Relaxed structures from a DFT study of these cases:
- an O vacancy near the interface of amorphous Al2O3 on amorphous InGaZnO4
- an O vacancy with added 2 F near the interface of amorphous Al2O3 on amorphous InGaZnO4

They can include metastable forms and reference structures, such as a clean host or a free molecule. Learned potentials proposed many of the starting structures, and made any amorphous part.

A periodic cell (Al52F2Ga20In20O157Zn20, charge +3, net moment 1 μB), relaxed in r2SCAN:
271
Lattice="11 0 0 0 11 0 0 0 25.6374" pbc="T T T"
Ga 8.342 3.69 0.084
O 7.603 9.439 0.229
O 0.264 9.868 0.202
In 2.618 3.933 0.489
Zn 3.53 0.533 0.706
O 5.795 7.137 0.725
Zn 6.817 0.092 0.795
Ga 5.716 5.241 1.104
In 3.659 7.506 1.074
O 1.402 7.733 1.067
In 9.434 9.161 1.062
O 5.785 3.161 1.168
O 9.102 5.209 1.173
O 3.863 5.378 1.325
In 0.124 6.101 1.345
Zn 0.103 2.868 1.588
O 9.157 3.013 1.62
O 3.344 9.78 1.583
O 0.261 0.95 1.66
O 3.001 2.173 1.664
Zn 1.468 9.648 1.82
O 1.023 4.391 2.239
O 5.734 0.263 2.408
O 9.663 7.537 2.436
O 8.748 10.635 2.451
Ga 5.822 2.107 2.603
O 6.418 5.497 2.881
Zn 8.432 5.821 3.016
Ga 10.337 0.292 3.103
O 4.302 7.686 3.092
Ga 2.85 2.03 3.479
O 0.374 9.719 3.451
In 4.245 9.866 3.509
Zn 8.901 2.899 3.583
O 1.01 6.676 3.584
O 7.263 2.024 3.718
O 4.612 2.671 3.91
Ga 10.714 7.969 3.934
Zn 4.985 4.694 3.999
Ga 1.361 4.844 4.025
O 2.863 0.34 4.132
Zn 2.841 7.11 4.23
In 7.344 10.909 4.152
O 9.393 4.582 4.28
In 6.026 7.314 4.3
O 10.148 1.497 4.468
O 1.677 2.998 4.474
O 5.999 9.377 4.505
O 3.206 5.209 4.589
O 7.947 6.892 4.95
Zn 1.565 10.183 5.027
O 2.906 8.811 5.096
O 8.786 10.088 5.449
O 6.174 4.214 5.536
Ga 5.625 2.443 5.578
Zn 0.138 2.996 5.735
O 10.64 8.119 5.721
O 6.539 0.926 5.911
O 0.852 4.965 5.912
In 8.291 4.992 5.983
O 5.054 6.825 6.126
In 9.755 0.593 6.465
In 2.772 4.111 6.45
O 4.066 2.364 6.625
In 8.66 8.262 6.57
O 0.82 10.795 6.715
Zn 0.263 6.575 6.767
In 3.861 8.309 6.902
O 9.669 2.682 7.002
Zn 2.658 0.967 7.127
O 1.457 2.615 7.281
O 4.101 10.414 7.278
Zn 5.644 5.415 7.377
O 9.378 6.33 7.394
O 1.72 7.728 7.587
In 6.31 10.829 7.63
O 7.403 4.455 7.796
O 7.024 8.829 7.76
Ga 0.804 9.342 7.894
O 8.393 0.443 8.085
O 3.996 4.543 8.093
In 8.033 2.567 8.486
O 6.027 1.895 8.635
Ga 4.362 2.723 8.597
O 10.093 9.076 8.582
In 0.186 3.092 8.878
Zn 8.468 5.554 9.037
O 4.173 8.332 9.016
O 3.292 1.175 9.115
Ga 3.846 10.232 9.187
O 5.95 6.136 9.266
O 1.932 9.793 9.347
O 10.921 1.125 9.515
Zn 2.26 7.654 9.548
In 6.296 8.179 9.63
O 9.358 3.821 9.679
O 5.674 10.384 9.761
In 9.327 10.917 9.905
Zn 1.619 0.551 10.118
O 1.594 3.939 10.146
Ga 9.984 7.928 10.105
O 8.312 7.112 10.223
Ga 4.693 5.296 10.295
O 0.498 6.966 10.332
O 4.483 3.438 10.417
Zn 6.065 1.222 10.531
O 8.013 1.461 10.541
O 3.202 6.428 10.732
Ga 2.852 3.039 11.262
O 9.766 9.41 11.261
In 1.344 5.492 11.594
O 2.205 1.397 11.708
In 8.993 2.858 11.692
O 3.382 9.348 11.811
Ga 4.248 7.525 11.948
O 5.428 5.931 11.988
Zn 7.513 6.328 11.961
O 5.905 8.501 11.953
O 5.171 1.214 12.208
O 10.87 3.361 12.358
O 8.14 4.601 12.419
Zn 4.979 10.325 12.409
O 2.788 4.263 12.617
O 10.16 1.168 12.751
Ga 9.786 8.946 13.044
Ga 1.004 1.233 13.061
O 8.299 7.776 13.206
O 0.534 8.227 13.314
Ga 2.274 9.083 13.289
Zn 4.363 4.937 13.428
O 0.37 5.532 13.473
O 3.25 7.305 13.456
Ga 5.894 2.032 13.644
O 7.755 2.178 13.637
Ga 6.689 8.459 13.77
O 1.506 10.696 13.899
O 5.855 3.835 14.005
Al 7.717 4.065 14.047
Al 0.043 3.915 14.125
O 6.247 10.211 14.067
O 0.993 2.438 14.388
Al 0.588 6.906 14.514
O 9.502 10.015 14.503
In 9.293 1.167 14.795
O 9.389 3.658 14.86
O 7.466 5.588 15.016
O 3.109 9.206 15.066
O 5.75 7.614 15.223
Al 3.619 7.486 15.285
O 5.33 1.472 15.354
O 4.127 5.699 15.367
O 10.189 7.255 15.501
O 1.928 6.724 15.598
Al 1.954 10.416 15.644
Al 6.198 10.956 15.668
Al 5.835 5.723 15.829
O 3.069 3.418 15.873
Al 9.833 9.004 15.935
O 0.633 4.28 15.955
Al 8.644 6.52 16.003
Al 1.432 2.515 16.118
Al 2.408 5.049 16.068
O 7.843 0.378 16.217
O 2.261 0.981 16.308
O 8.21 8.289 16.319
O 0.438 9.68 16.346
Al 4.627 2.792 16.392
O 10.565 1.911 16.587
Al 9.837 3.62 16.692
O 5.784 4.125 16.776
O 5.556 9.765 16.8
Al 6.557 8.248 16.938
O 8.972 5.185 17.131
O 3.913 7.662 17.245
O 8.13 2.854 17.318
O 6.694 6.413 17.369
Al 7.327 4.386 17.614
O 2.698 10.116 17.672
Al 7.928 1.186 17.798
O 2.309 5.264 17.848
Al 4.187 9.309 17.807
O 4.321 1.931 17.889
Al 2.654 1.042 18.127
O 1.574 2.595 18.068
Al 0.941 9.568 18.053
Al 2.716 6.892 18.309
O 10.419 3.659 18.532
O 1.272 7.863 18.458
Al 10.913 1.804 18.601
O 10.179 9.125 18.599
O 6.521 0.557 18.671
O 6.803 8.513 18.727
O 0.89 0.2 18.817
O 9.339 0.868 18.813
Al 1.209 4.254 18.831
Al 7.258 6.805 19.16
O 7.504 4.773 19.348
O 9.027 6.774 19.279
Al 10.683 7.483 19.305
Al 5.133 1.555 19.429
Al 9.436 4.982 19.43
O 4.566 9.381 19.58
O 0.206 5.72 19.7
Al 9.501 10.341 19.683
Al 6.41 9.988 19.807
O 3.366 0.919 19.863
O 3.527 6.732 19.858
O 0.502 1.931 20.424
O 5.972 2.855 20.446
O 2.108 4.102 20.383
O 5.998 6.429 20.373
O 8.029 10.141 20.545
Al 1.047 0.208 20.688
Al 4.856 7.796 20.692
Al 6.149 4.671 20.811
O 5.579 0.41 20.883
O 2.188 9.808 20.879
Al 3.853 10.535 20.93
Al 3.002 5.507 21.017
O 0.131 7.998 20.981
O 9.632 4.435 21.107
O 10.53 10.34 21.09
O 6.069 8.929 21.446
Al 1.463 2.871 21.515
O 4.41 4.642 21.699
Al 0.112 5.48 21.688
Al 6.526 1.681 21.767
F 8.195 7.56 21.846
Al 1.778 8.27 21.816
O 1.713 6.389 21.87
O 3.642 8.09 22.027
Al 7.688 9.336 22.085
O 8.21 2.107 22.303
O 7.166 4.736 22.343
Al 8.706 3.831 22.431
O 1.052 0.54 22.515
O 2.855 2.357 22.504
O 0.676 3.963 22.625
O 3.929 10.837 22.786
Al 4.207 3.382 22.939
Al 10.692 10.277 22.905
O 10.221 6.124 23.035
O 7.074 10.962 23.114
O 5.647 2.359 23.156
O 9.179 9.251 23.155
Al 2.544 0.792 23.329
O 0.912 8.944 23.31
Al 9.252 7.47 23.382
Al 4.244 7.835 23.64
O 5.143 6.39 23.701
Al 8.375 1.098 23.799
Al 6.689 5.708 23.752
Al 5.402 10.706 23.767
O 9.339 3.806 24.128
O 10.008 0.52 24.186
Al 0.123 4.067 24.28
O 7.745 7.06 24.297
O 5.447 9.022 24.281
O 4.098 3.449 24.702
O 2.926 8.001 24.765
O 2.13 0.511 24.98
Al 1.179 8.419 24.991
Al 5.712 2.56 25.051
O 6.746 4.566 25.145
F 10.283 7.653 25.108
O 5.216 0.726 25.244
O 7.552 1.895 25.188
Al 6.652 8.114 25.225
O 0.557 2.626 25.281
O 1.045 5.186 25.284
Al 0.403 0.782 25.442

A periodic cell (Al52F2Ga20In20O157Zn20, charge +4), relaxed in r2SCAN:
271
Lattice="11 0 0 0 11 0 0 0 25.6374" pbc="T T T"
O 0.235 9.871 0.191
Ga 8.328 3.773 0.281
O 7.553 9.472 0.32
In 2.587 3.905 0.491
Zn 6.914 0.253 0.702
Zn 3.575 0.515 0.686
O 5.691 7.148 0.664
Ga 5.67 5.253 1.095
O 9.053 5.321 1.124
In 3.577 7.497 1.084
O 1.35 7.73 1.059
In 9.402 9.182 1.085
O 5.819 3.211 1.182
O 3.817 5.369 1.343
In 0.047 6.098 1.302
O 9.108 2.743 1.633
Zn 0.022 2.859 1.644
O 3.329 9.781 1.602
O 0.389 0.927 1.721
O 3.091 2.162 1.669
Zn 1.447 9.668 1.815
O 0.981 4.399 2.228
O 5.808 0.294 2.387
O 9.654 7.58 2.47
O 8.784 10.673 2.491
Ga 5.783 2.128 2.598
O 6.386 5.536 2.884
Zn 8.43 5.823 2.948
Ga 10.377 0.312 3.124
O 4.294 7.68 3.098
Ga 2.849 2.013 3.466
Zn 8.853 2.872 3.539
O 0.398 9.724 3.487
In 4.27 9.873 3.491
O 1.011 6.684 3.621
O 7.148 2.122 3.853
O 4.589 2.709 3.922
Zn 4.958 4.709 3.983
Ga 1.343 4.844 4.012
Ga 10.717 7.983 3.951
In 7.352 10.925 4.142
O 2.918 0.35 4.19
O 9.358 4.567 4.233
Zn 2.833 7.117 4.236
In 6.032 7.319 4.307
O 1.672 2.994 4.439
O 10.125 1.499 4.501
O 6.014 9.378 4.483
O 3.191 5.215 4.606
O 7.945 6.897 4.983
Zn 1.598 10.18 5.035
O 2.932 8.801 5.12
Ga 5.693 2.423 5.521
O 8.775 10.073 5.465
O 6.144 4.253 5.586
Zn 0.143 2.938 5.701
O 10.642 8.105 5.752
O 6.552 0.886 5.944
O 0.837 4.92 5.917
In 8.326 5.002 5.955
O 5.068 6.816 6.151
In 2.783 4.07 6.428
In 9.758 0.556 6.491
O 4.124 2.355 6.624
In 8.657 8.257 6.585
O 0.823 10.763 6.724
Zn 0.28 6.547 6.752
In 3.857 8.277 6.932
O 9.703 2.651 7.034
Zn 2.71 0.929 7.1
O 1.489 2.552 7.232
Zn 5.673 5.365 7.337
O 4.108 10.372 7.319
O 9.394 6.301 7.397
O 1.726 7.691 7.606
In 6.321 10.803 7.658
O 7.434 4.439 7.779
O 7.017 8.799 7.785
Ga 0.796 9.307 7.888
O 8.407 0.408 8.127
O 4.009 4.53 8.103
In 8.061 2.533 8.515
Ga 4.383 2.678 8.575
O 10.086 9.041 8.582
O 6.056 1.868 8.651
In 0.204 3.054 8.822
Zn 8.52 5.511 9.026
O 3.296 1.143 9.117
O 4.155 8.292 9.068
O 5.915 6.099 9.215
Ga 3.838 10.204 9.23
O 1.917 9.751 9.358
O 10.913 1.115 9.534
Zn 2.22 7.616 9.574
In 6.299 8.15 9.646
O 9.386 3.806 9.662
O 5.669 10.36 9.793
In 9.33 10.907 9.966
Zn 1.61 0.518 10.105
O 1.639 3.886 10.072
Ga 9.966 7.902 10.098
Ga 4.599 5.253 10.187
O 8.296 7.061 10.207
O 0.468 6.919 10.334
O 4.498 3.391 10.391
Zn 6.088 1.226 10.544
O 8.035 1.479 10.577
O 3.156 6.385 10.738
Ga 2.864 2.988 11.213
O 9.749 9.356 11.272
In 1.183 5.362 11.593
O 2.163 1.385 11.696
In 9.131 2.804 11.737
O 3.397 9.346 11.799
O 5.412 5.868 11.911
Zn 7.51 6.301 11.95
Ga 4.223 7.501 11.92
O 5.91 8.427 11.938
O 5.204 1.197 12.22
O 10.848 3.758 12.287
O 8.132 4.569 12.39
Zn 5.007 10.299 12.402
O 2.839 4.251 12.55
O 10.135 1.091 12.745
Ga 0.955 1.212 13.052
Ga 9.801 8.911 13.067
O 8.305 7.73 13.194
Ga 2.298 9.107 13.297
Zn 4.389 4.929 13.383
O 0.56 8.266 13.378
O 3.296 7.33 13.473
Ga 5.938 2.03 13.643
O 0.62 5.62 13.624
O 7.798 2.203 13.706
Ga 6.71 8.429 13.776
O 5.891 3.852 13.94
O 1.533 10.721 13.917
O 6.259 10.185 14.044
Al 0.061 4.027 14.105
Al 7.764 4.084 14.061
O 1.042 2.545 14.268
O 9.482 9.926 14.544
Al 0.662 6.998 14.636
In 9.287 1.045 14.755
O 9.426 3.833 14.837
O 7.468 5.593 15.036
O 3.139 9.224 15.068
O 5.749 7.614 15.224
O 5.346 1.469 15.339
O 4.152 5.689 15.307
Al 3.681 7.507 15.299
O 10.214 7.237 15.586
O 2.001 6.782 15.717
Al 1.972 10.419 15.665
Al 6.192 10.935 15.651
O 3.09 3.402 15.812
Al 5.841 5.718 15.843
O 0.681 4.272 16.018
Al 2.471 5.052 16.049
Al 9.832 8.98 16.014
Al 1.429 2.526 16.051
Al 8.656 6.492 16.053
O 7.837 0.318 16.205
O 2.261 1.005 16.28
O 10.542 1.887 16.351
Al 4.616 2.763 16.393
O 8.202 8.254 16.357
O 0.46 9.665 16.363
Al 9.81 3.563 16.655
O 5.771 4.104 16.746
O 5.549 9.763 16.791
Al 6.534 8.232 16.95
O 8.096 2.812 17.243
O 8.953 5.143 17.196
O 3.977 7.665 17.264
O 6.671 6.397 17.38
Al 7.292 4.331 17.628
O 2.716 10.156 17.639
Al 7.925 1.151 17.77
O 2.516 5.208 17.826
Al 4.189 9.32 17.817
O 4.313 1.935 17.905
O 1.539 2.571 18.043
Al 2.649 1.057 18.126
Al 0.974 9.586 18.077
Al 2.748 6.875 18.296
O 10.343 3.507 18.484
O 6.51 0.552 18.647
O 1.385 7.941 18.554
O 10.215 9.1 18.599
Al 10.918 1.793 18.719
Al 1.206 4.279 18.659
O 6.758 8.506 18.736
O 0.897 0.205 18.847
O 9.357 0.817 18.754
O 0.171 5.721 18.987
Al 9.47 5.024 19.218
Al 7.234 6.798 19.173
O 7.485 4.761 19.343
O 8.993 6.818 19.27
Al 10.717 7.443 19.262
Al 5.135 1.554 19.457
O 4.531 9.368 19.59
Al 9.499 10.306 19.683
Al 6.387 9.996 19.802
O 3.338 0.917 19.871
O 3.49 6.721 19.9
O 1.941 4.2 20.347
O 5.973 6.422 20.384
O 0.469 1.915 20.481
O 6.008 2.824 20.465
O 8.009 10.143 20.517
Al 1.01 0.185 20.735
Al 4.829 7.788 20.695
Al 6.186 4.641 20.818
O 5.567 0.388 20.857
O 2.124 9.755 20.863
Al 3.805 10.524 20.926
O 9.768 4.697 20.96
Al 2.996 5.462 21.026
O 0.119 7.463 21.017
O 10.478 10.351 21.114
O 6.071 8.912 21.44
Al 1.361 2.97 21.512
O 4.41 4.598 21.67
Al 6.628 1.634 21.828
Al 0.07 5.718 21.837
Al 1.708 8.194 21.787
F 8.207 7.644 21.863
O 3.618 8.137 22.02
O 1.823 6.283 22.08
Al 7.673 9.465 22.125
O 8.292 2.333 22.261
O 7.214 4.848 22.337
Al 8.873 4.147 22.408
O 1.05 0.474 22.544
O 2.754 2.431 22.518
O 0.5 3.979 22.65
O 3.909 10.891 22.761
Al 4.189 3.366 22.934
Al 10.64 10.295 22.929
O 7.025 0.074 22.971
O 5.652 2.391 23.142
O 9.867 5.907 23.148
O 9.134 9.295 23.236
Al 2.527 0.828 23.327
O 0.819 8.862 23.268
Al 9.156 7.494 23.428
Al 4.213 7.901 23.642
O 5.076 6.411 23.667
Al 5.413 10.793 23.725
Al 6.65 5.753 23.759
Al 8.706 1.702 23.884
O 10.076 0.631 24.223
O 9.338 3.538 24.22
Al 0.115 3.993 24.348
O 7.65 7.132 24.32
O 5.433 9.091 24.252
O 4.093 3.471 24.7
O 2.896 8.055 24.769
O 2.158 0.493 24.983
Al 5.729 2.612 25.033
Al 1.14 8.425 24.974
O 6.737 4.602 25.143
F 10.262 7.644 25.057
O 5.217 0.777 25.226
O 7.526 1.946 25.215
O 1.006 5.197 25.26
Al 6.598 8.2 25.255
O 0.663 2.628 25.366
Al 0.459 0.776 25.49

A periodic cell (Al52F2Ga20In20O157Zn20), relaxed in r2SCAN:
271
Lattice="11 0 0 0 11 0 0 0 25.6374" pbc="T T T"
O 0.106 9.751 0.174
Ga 8.328 3.714 0.292
O 7.516 9.591 0.263
In 2.649 3.939 0.534
Zn 6.778 0.294 0.601
O 5.77 7.218 0.597
Zn 3.534 0.487 0.672
O 1.382 7.697 1.022
O 5.876 3.238 1.147
O 9.156 5.196 1.127
Ga 5.755 5.34 1.051
In 3.644 7.546 1.063
In 0.082 6.071 1.247
O 3.895 5.42 1.325
In 9.281 9.181 1.258
O 3.055 2.161 1.623
O 9.056 2.566 1.588
Zn 10.979 2.791 1.606
O 3.288 9.746 1.585
O 0.375 0.811 1.71
Zn 1.398 9.593 1.792
O 5.591 0.341 2.177
O 0.969 4.338 2.22
Ga 5.822 2.109 2.552
O 9.685 7.513 2.57
O 8.825 10.559 2.74
O 6.458 5.589 2.848
Zn 8.497 5.767 2.898
O 4.403 7.725 3.083
Ga 10.45 0.283 3.204
Ga 2.913 1.994 3.434
In 4.378 9.906 3.417
Zn 8.855 2.822 3.495
O 0.457 9.671 3.523
O 1.122 6.66 3.604
O 7.147 1.989 3.84
O 4.636 2.706 3.872
Zn 5.043 4.723 3.972
Ga 1.382 4.809 3.981
Ga 10.804 7.909 3.992
O 2.984 0.325 4.145
O 9.298 4.524 4.236
Zn 2.949 7.103 4.241
In 6.135 7.383 4.307
O 1.736 2.947 4.424
O 6.155 9.468 4.409
O 10.116 1.514 4.486
In 7.594 10.955 4.459
O 3.238 5.181 4.558
Zn 1.698 10.129 5.009
O 7.995 6.959 5.084
O 3.052 8.784 5.146
Ga 5.757 2.401 5.497
O 6.203 4.212 5.518
Zn 0.117 2.798 5.654
O 10.763 8.046 5.784
O 8.945 10.144 5.837
O 0.826 4.82 5.854
In 8.28 5.01 5.951
O 6.712 0.973 6.126
O 5.144 6.797 6.106
In 2.791 3.957 6.323
O 4.157 2.261 6.549
Zn 0.337 6.434 6.747
In 8.78 8.219 6.716
O 1.01 10.662 6.754
In 3.978 8.248 6.951
In 9.968 0.418 7.104
Zn 2.783 0.848 7.071
O 9.736 2.537 7.131
O 1.496 2.466 7.181
Zn 5.65 5.345 7.366
O 9.461 6.229 7.402
O 4.237 10.341 7.359
O 1.858 7.532 7.595
O 7.441 4.425 7.789
O 7.037 8.781 7.827
Ga 0.922 9.13 7.819
In 6.398 10.812 7.809
O 3.979 4.464 7.979
O 8.385 0.365 8.521
In 8.038 2.554 8.541
Ga 4.358 2.683 8.517
O 10.197 8.907 8.456
O 6.026 1.887 8.673
In 0.239 3.057 8.774
Zn 8.537 5.52 9.025
O 3.304 1.131 9.083
O 4.23 8.265 9.081
O 10.885 0.991 9.284
O 5.931 6.049 9.279
O 1.971 9.681 9.325
Ga 3.876 10.158 9.258
Zn 2.27 7.53 9.578
O 9.453 3.836 9.651
In 6.324 8.098 9.666
O 5.643 10.4 9.945
Zn 1.598 0.484 9.963
O 1.655 3.901 10.007
Ga 9.997 7.945 10.066
O 8.327 7.085 10.209
Ga 4.693 5.244 10.35
O 4.491 3.38 10.373
O 0.476 6.93 10.375
In 9.333 0.223 10.493
Zn 5.972 1.408 10.584
O 7.905 1.767 10.699
O 3.187 6.346 10.779
Ga 2.83 2.986 11.179
O 9.753 9.359 11.279
O 2.081 1.369 11.577
In 1.195 5.335 11.606
In 9.146 3.073 11.706
O 3.413 9.32 11.784
O 5.409 5.884 12.026
Zn 7.492 6.374 11.973
Ga 4.223 7.471 11.971
O 5.926 8.413 11.974
O 5.143 1.217 12.277
O 10.974 3.655 12.284
Zn 5.069 10.297 12.256
O 10.074 1.003 12.451
O 8.101 4.664 12.458
O 2.793 4.17 12.564
Ga 0.877 1.225 12.934
Ga 9.81 8.926 13.085
O 8.309 7.777 13.242
Ga 2.302 9.116 13.275
Zn 4.328 4.844 13.433
O 0.551 8.279 13.394
O 3.238 7.346 13.492
O 0.543 5.623 13.619
Ga 5.941 2.007 13.687
O 7.807 2.195 13.745
Ga 6.69 8.45 13.798
O 1.512 10.745 13.838
O 5.867 3.812 14.011
O 6.271 10.21 14.043
Al 0.051 3.997 14.084
Al 7.717 4.089 14.078
O 0.777 2.368 14.33
Al 0.637 6.993 14.63
O 9.519 9.996 14.55
In 9.31 1.109 14.778
O 9.402 3.817 14.845
O 7.434 5.607 15.044
O 3.098 9.243 15.071
O 5.713 7.622 15.224
O 4.111 5.699 15.325
Al 3.625 7.517 15.309
O 5.331 1.453 15.378
O 10.192 7.271 15.586
Al 1.923 10.448 15.593
O 1.959 6.778 15.728
Al 6.187 10.93 15.659
O 3.052 3.39 15.763
Al 5.802 5.727 15.838
O 0.668 4.258 15.964
Al 8.633 6.517 16.03
Al 9.817 9.014 16.035
Al 1.378 2.51 16.051
Al 2.439 5.045 16.054
O 7.832 0.318 16.209
O 2.228 0.998 16.271
O 8.169 8.281 16.318
O 0.458 9.685 16.348
Al 4.585 2.773 16.383
O 10.495 1.886 16.5
Al 9.774 3.588 16.665
O 5.72 4.127 16.77
O 5.52 9.757 16.781
Al 6.511 8.24 16.939
O 8.045 2.826 17.228
O 8.914 5.171 17.176
O 3.935 7.67 17.276
O 6.639 6.415 17.367
Al 7.26 4.348 17.616
O 2.72 10.177 17.682
Al 7.878 1.163 17.767
O 2.489 5.207 17.828
Al 4.174 9.319 17.831
O 4.279 1.945 17.895
O 1.527 2.607 18.011
Al 2.617 1.067 18.114
Al 0.977 9.602 18.066
Al 2.704 6.875 18.316
O 10.308 3.545 18.468
O 10.176 9.114 18.547
O 6.472 0.534 18.634
Al 10.86 1.81 18.598
O 1.357 7.964 18.555
Al 1.151 4.306 18.676
O 6.752 8.518 18.709
O 0.857 0.239 18.784
O 9.297 0.832 18.753
O 0.122 5.765 18.908
Al 9.455 5.063 19.219
Al 7.2 6.8 19.151
O 7.46 4.762 19.32
O 8.938 6.848 19.333
Al 10.686 7.46 19.291
Al 5.101 1.523 19.442
O 4.542 9.356 19.609
Al 9.461 10.317 19.647
Al 6.378 9.972 19.81
O 3.322 0.918 19.86
O 3.429 6.741 19.928
O 5.925 6.397 20.326
O 0.433 1.966 20.386
O 5.981 2.807 20.408
O 1.867 4.234 20.362
O 7.994 10.164 20.53
Al 0.967 0.252 20.672
Al 4.824 7.776 20.705
Al 6.119 4.623 20.759
O 2.053 9.798 20.788
O 5.55 0.365 20.864
O 9.773 4.692 20.934
Al 3.736 10.496 20.912
O 0.073 7.511 21.033
Al 2.92 5.487 21.064
O 10.451 10.403 21.054
O 6.189 8.789 21.43
Al 1.271 2.984 21.506
O 4.354 4.564 21.591
Al 1.667 8.224 21.74
Al 6.593 1.672 21.783
Al 0.013 5.795 21.852
O 3.61 8.263 21.974
O 8.252 2.344 22.222
O 1.797 6.311 22.153
Al 7.611 9.562 22.159
O 7.128 4.821 22.273
Al 8.836 4.219 22.386
O 0.965 0.617 22.47
O 2.683 2.477 22.548
O 0.434 4 22.663
O 3.829 10.938 22.718
Al 10.624 10.283 22.833
Al 4.138 3.395 22.905
O 6.995 0.091 22.986
O 9.613 5.884 23.05
O 9.13 9.063 23.012
O 5.601 2.41 23.089
O 0.952 9.091 23.21
Al 2.435 0.842 23.312
Al 6.525 5.779 23.647
O 4.923 6.355 23.572
Al 4.193 7.903 23.583
Al 5.329 10.832 23.666
Al 8.673 1.698 23.834
Al 9.214 7.422 23.797
O 7.414 7.295 23.876
O 9.97 0.508 24.148
O 9.316 3.492 24.203
O 5.378 9.139 24.202
Al 0.113 3.833 24.357
F 10.971 7.283 24.477
O 4.095 3.514 24.68
O 2.934 8.085 24.758
Al 1.206 8.469 24.895
O 2.081 0.375 24.954
Al 5.695 2.633 24.987
O 5.112 0.831 25.132
O 7.46 1.955 25.136
O 6.78 4.707 25.105
Al 6.619 8.278 25.151
O 0.544 2.447 25.337
O 1.033 5.006 25.28
Al 0.368 0.638 25.475
F 9.028 7.539 25.608
